Relaxed structures: F-43m BeSe(110) on R-3c LaAlO3(11-20)

2 cells of BeSe(110) on 1 of LaAlO3(11-20), with [001] along [1-10-1]; the film is strained by +3.8% and +3.5% in the plane and −1.3% along its normal. The learned potential PET-MAD placed the film on the substrate, for up to three pairs of terminations. DFT then relaxed up to 6 Å on each side of the interface, with the rest of the substrate held and the rest of the film rigid, and the same atoms of each slab alone.

The interface (14 Al, 20 Be, 14 La, 42 O and 20 Se atoms), relaxed in r2SCAN+rVV10:
110
Lattice="5.3394 0 0 -0.0204 7.5582 0 0 0 50.4" pbc="T T F"
O 1.657 0.021 7.219
O 1.631 3.772 7.263
O 5.159 5.679 8.066
La 2.603 1.896 8.206
O 5.227 1.883 8.233
La 2.596 5.682 8.187
Al 0.139 3.81 8.333
Al 0.149 7.535 8.311
O 3.912 3.824 9.415
O 3.961 7.517 9.494
O 1.243 7.45 9.736
O 1.189 3.871 9.804
O 2.647 1.891 10.807
Al 2.665 0.006 10.931
La 5.32 1.877 10.934
Al 2.667 3.773 10.93
O 2.71 5.666 11.05
La 5.282 5.689 10.958
O 4.091 3.672 12.173
O 1.333 0.093 12.284
O 3.996 0.099 12.278
O 1.436 3.693 12.393
O -0.015 5.669 13.458
Al 0 0 13.608
La 2.665 1.89 13.608
Al -0.01 3.779 13.608
La 2.654 5.669 13.608
O -0.005 1.89 13.759
O 3.919 3.885 14.87
O 1.39 7.452 14.87
O 1.249 3.885 15.021
O 4.06 7.452 15.021
O 2.665 1.89 16.132
Al 2.67 0 16.283
La -0.005 1.89 16.283
Al 2.659 3.779 16.283
La -0.015 5.669 16.283
O 2.654 5.669 16.433
O 1.26 0.106 17.545
O 4.07 3.673 17.545
O 3.929 0.106 17.696
O 1.4 3.673 17.696
O -0.015 5.669 18.807
Al 0 0 18.958
La 2.665 1.89 18.958
Al -0.01 3.779 18.958
La 2.654 5.669 18.958
O -0.005 1.89 19.108
O 1.418 7.476 20.189
O 1.308 3.869 20.302
O 3.985 3.859 20.299
O 4.088 7.478 20.411
O 2.696 1.888 21.538
La 5.303 1.903 21.636
Al 2.642 3.793 21.63
La 5.312 5.657 21.635
Al 2.647 7.546 21.631
O 2.669 5.671 21.709
O 1.223 0.047 22.812
O 1.279 3.73 22.882
O 3.911 3.746 23.115
O 3.857 0.034 23.19
Al 0.082 0.013 24.237
O 5.273 1.891 24.249
Al 0.086 3.767 24.249
O 5.269 5.667 24.166
La 2.579 1.897 24.323
La 2.569 5.667 24.309
O 1.41 3.802 25.488
O 1.41 7.544 25.456
Be 1.984 0.001 26.921
Be 1.971 3.797 26.941
Se 3.36 1.906 27.092
Se 3.38 5.684 27.079
Se 0.672 0.013 28.766
Be 4.727 1.901 28.834
Se 0.659 3.795 28.776
Be 4.719 5.683 28.839
Be 2.038 0.014 30.57
Se 3.347 1.903 30.599
Be 2.029 3.792 30.573
Se 3.334 5.684 30.599
Se 0.686 0.013 32.376
Be 4.705 1.904 32.376
Se 0.676 3.792 32.376
Be 4.695 5.683 32.376
Be 2.04 0.014 34.176
Se 3.351 1.903 34.176
Be 2.03 3.793 34.176
Se 3.341 5.682 34.176
Se 0.686 0.013 35.975
Be 4.705 1.904 35.975
Se 0.676 3.792 35.975
Be 4.695 5.683 35.975
Be 2.04 0.014 37.775
Se 3.351 1.903 37.774
Be 2.03 3.793 37.775
Se 3.341 5.682 37.774
Se 0.696 0.015 39.567
Be 4.709 1.904 39.552
Se 0.686 3.794 39.567
Be 4.699 5.683 39.552
Be 2.039 0.015 41.406
Se 3.346 1.905 41.37
Be 2.029 3.794 41.406
Se 3.335 5.684 41.37
Be 5.084 1.906 42.697
Be 5.074 5.685 42.697
Se 0.74 0.018 43.215
Se 0.73 3.797 43.215

The strained slab of F-43m BeSe(110) alone (20 Be and 20 Se atoms), relaxed in r2SCAN+rVV10:
40
Lattice="5.3394 0 0 -0.0204 7.5582 0 0 0 30.24" pbc="T T F"
Se 3.349 1.9 6.979
Se 3.338 5.678 6.979
Be 2.366 0.007 7.501
Be 2.355 3.787 7.502
Se 0.628 0.012 8.826
Be 4.649 1.902 8.788
Se 0.616 3.791 8.827
Be 4.637 5.68 8.788
Be 1.991 0.01 10.643
Se 3.309 1.901 10.63
Be 1.982 3.791 10.643
Se 3.299 5.681 10.631
Se 0.634 0.011 12.423
Be 4.653 1.901 12.423
Se 0.624 3.79 12.423
Be 4.643 5.68 12.423
Be 1.988 0.012 14.223
Se 3.299 1.9 14.222
Be 1.978 3.791 14.223
Se 3.289 5.68 14.222
Se 0.634 0.011 16.022
Be 4.653 1.901 16.022
Se 0.624 3.79 16.022
Be 4.643 5.68 16.022
Be 1.988 0.012 17.821
Se 3.299 1.9 17.821
Be 1.978 3.791 17.821
Se 3.289 5.68 17.821
Se 0.644 0.012 19.614
Be 4.657 1.901 19.598
Se 0.634 3.791 19.614
Be 4.647 5.68 19.598
Se 3.294 1.902 21.416
Se 3.284 5.682 21.416
Be 1.988 0.013 21.452
Be 1.977 3.792 21.452
Be 5.032 1.903 22.743
Be 5.022 5.682 22.743
Se 0.689 0.016 23.262
Se 0.678 3.795 23.262

The interface (14 Al, 20 Be, 14 La, 42 O and 20 Se atoms), relaxed in r2SCAN+rVV10:
110
Lattice="5.3394 0 0 -0.0204 7.5582 0 0 0 50.4" pbc="T T F"
O 1.689 0.021 7.113
O 3.636 3.759 7.115
O -0.015 5.668 8.008
O -0.003 1.89 8.141
La 2.665 1.893 8.098
La 2.654 5.67 8.054
Al 5.11 3.799 8.203
Al 0.199 7.539 8.202
O 1.404 3.832 9.267
O 3.905 7.505 9.263
O 4.12 3.844 9.692
O 1.188 7.489 9.691
O 2.665 1.889 10.7
Al 2.655 0.007 10.817
La 5.334 1.892 10.822
Al 2.674 3.772 10.818
La 5.323 5.67 10.836
O 2.656 5.67 10.923
O 4.045 0.082 12.11
O 1.286 3.697 12.113
O 1.388 0.105 12.221
O 3.943 3.671 12.22
O -0.015 5.669 13.345
Al 0 0 13.495
La 2.665 1.89 13.495
Al -0.01 3.779 13.495
La 2.654 5.669 13.495
O -0.005 1.89 13.646
O 3.919 3.885 14.758
O 1.39 7.452 14.758
O 1.249 3.885 14.908
O 4.06 7.452 14.908
O 2.665 1.89 16.02
Al 2.67 0 16.17
La -0.005 1.89 16.17
Al 2.659 3.779 16.17
La -0.015 5.669 16.17
O 2.654 5.669 16.321
O 1.26 0.106 17.432
O 4.07 3.673 17.432
O 3.929 0.106 17.583
O 1.4 3.673 17.583
O -0.015 5.669 18.694
Al 0 0 18.845
La 2.665 1.89 18.845
Al -0.01 3.779 18.845
La 2.654 5.669 18.845
O -0.005 1.89 18.995
O 1.387 3.882 20.109
O 4.045 3.858 20.247
O 1.283 7.483 20.241
O 3.962 7.456 20.157
O 2.671 1.88 21.424
La 5.328 1.876 21.512
Al 2.634 3.79 21.525
La -0.014 5.669 21.518
Al 2.683 7.545 21.535
O 2.646 5.676 21.629
O 1.174 3.715 22.617
O 4.095 0.046 22.751
O 1.457 0.042 23.128
O 3.844 3.744 23.083
Al 0.131 3.763 24.047
O 5.302 5.646 24.088
Al 5.228 0.017 24.162
O 5.299 1.913 24.187
La 2.697 1.857 24.317
La 2.691 5.708 24.282
O 1.537 3.797 25.168
O 3.953 7.535 25.439
Be 1.773 3.799 26.677
Be 3.633 7.549 26.979
Se 2.147 1.739 27.199
Se 2.084 5.873 27.181
Se 4.938 3.792 28.78
Se 4.885 0.012 28.872
Be 0.809 1.917 29.005
Be 0.795 5.671 29.01
Be 3.594 3.79 30.621
Be 3.534 0.013 30.679
Se 2.256 1.903 30.695
Se 2.248 5.677 30.694
Se 4.922 0.01 32.463
Be 0.894 1.899 32.464
Se 4.912 3.789 32.463
Be 0.883 5.678 32.464
Be 3.569 0.01 34.263
Se 2.248 1.9 34.263
Be 3.558 3.789 34.263
Se 2.237 5.679 34.263
Se 4.922 0.01 36.062
Be 0.894 1.899 36.063
Se 4.912 3.789 36.062
Be 0.883 5.678 36.063
Be 3.569 0.01 37.862
Se 2.248 1.9 37.862
Be 3.558 3.789 37.862
Se 2.237 5.679 37.862
Be 0.889 1.899 39.639
Be 0.879 5.678 39.639
Se 4.912 0.009 39.654
Se 4.902 3.788 39.654
Be 3.569 0.009 41.493
Se 2.253 1.898 41.457
Be 3.559 3.788 41.493
Se 2.243 5.677 41.457
Be 0.515 1.897 42.784
Be 0.504 5.676 42.784
Se 4.868 0.005 43.302
Se 4.858 3.785 43.302

The interface (14 Al, 20 Be, 14 La, 42 O and 20 Se atoms), relaxed in r2SCAN+rVV10:
110
Lattice="5.3394 0 0 -0.0204 7.5582 0 0 0 50.4" pbc="T T F"
O 3.661 0.018 7.031
O 1.663 3.761 7.027
O -0.013 5.671 7.934
La 2.662 1.891 7.995
La 2.653 5.672 7.954
O -0.005 1.888 8.059
Al 0.2 3.797 8.12
Al 5.107 7.542 8.122
O 3.891 3.825 9.131
O 1.415 7.513 9.14
O 1.177 3.83 9.63
O 4.129 7.504 9.631
O 2.667 1.89 10.614
Al 2.667 0.007 10.718
La -0.005 1.89 10.721
Al 2.662 3.771 10.717
La -0.015 5.671 10.741
O 2.654 5.668 10.809
O 1.22 0.08 11.934
O 4.11 3.7 11.932
O 3.873 0.086 12.2
O 1.455 3.691 12.2
O -0.015 5.669 13.245
Al 0 0 13.395
La 2.665 1.89 13.395
Al -0.01 3.779 13.395
La 2.654 5.669 13.395
O -0.005 1.89 13.546
O 3.919 3.885 14.657
O 1.39 7.452 14.657
O 1.249 3.885 14.808
O 4.06 7.452 14.808
O 2.665 1.89 15.92
Al 2.67 0 16.07
La -0.005 1.89 16.07
Al 2.659 3.779 16.07
La -0.015 5.669 16.07
O 2.654 5.669 16.221
O 1.26 0.106 17.332
O 4.07 3.673 17.332
O 3.929 0.106 17.483
O 1.4 3.673 17.483
O -0.015 5.669 18.594
Al 0 0 18.745
La 2.665 1.89 18.745
Al -0.01 3.779 18.745
La 2.654 5.669 18.745
O -0.005 1.89 18.895
O 1.473 7.473 19.905
O 3.884 3.865 19.977
O 1.21 3.854 20.232
O 4.113 7.484 20.222
O 2.668 1.899 21.342
La 5.313 1.905 21.402
La 5.312 5.667 21.419
Al 2.637 7.55 21.414
Al 2.666 3.792 21.451
O 2.649 5.666 21.53
O 1.124 0.053 22.415
O 4.108 3.738 22.619
O 3.848 0.038 23.01
O 1.475 3.744 23.085
Al 0.19 0.016 23.942
Al 5.212 3.764 24.036
O 5.318 5.692 24.016
O 5.325 1.867 24.119
La 2.69 1.867 24.235
La 2.685 5.69 24.202
O 1.643 7.544 24.946
O 4.036 3.807 25.395
Be 3.824 3.799 26.939
Se 2.579 1.901 27.279
Se 2.563 5.681 27.275
Be 3.544 0.011 27.721
Se 5.238 3.794 28.867
Se 5.276 0.014 28.999
Be 1.192 1.955 29.003
Be 1.186 5.634 29.004
Be 3.903 3.795 30.721
Be 3.878 0.017 30.798
Se 2.569 1.912 30.784
Se 2.56 5.677 30.785
Se 5.246 0.016 32.563
Be 1.217 1.905 32.563
Se 5.236 3.795 32.563
Be 1.207 5.684 32.563
Be 3.892 0.015 34.362
Se 2.571 1.906 34.362
Be 3.882 3.795 34.362
Se 2.561 5.685 34.362
Se 5.246 0.016 36.161
Be 1.217 1.905 36.162
Se 5.236 3.795 36.161
Be 1.207 5.684 36.162
Be 3.892 0.015 37.961
Se 2.571 1.906 37.961
Be 3.882 3.795 37.961
Se 2.561 5.685 37.961
Be 1.213 1.905 39.738
Be 1.202 5.684 39.738
Se 5.236 0.015 39.753
Se 5.226 3.794 39.753
Be 3.893 0.014 41.592
Se 2.576 1.904 41.556
Be 3.883 3.794 41.592
Se 2.566 5.683 41.556
Be 0.838 1.903 42.883
Be 0.828 5.682 42.883
Se 5.192 0.011 43.401
Se 5.181 3.791 43.401
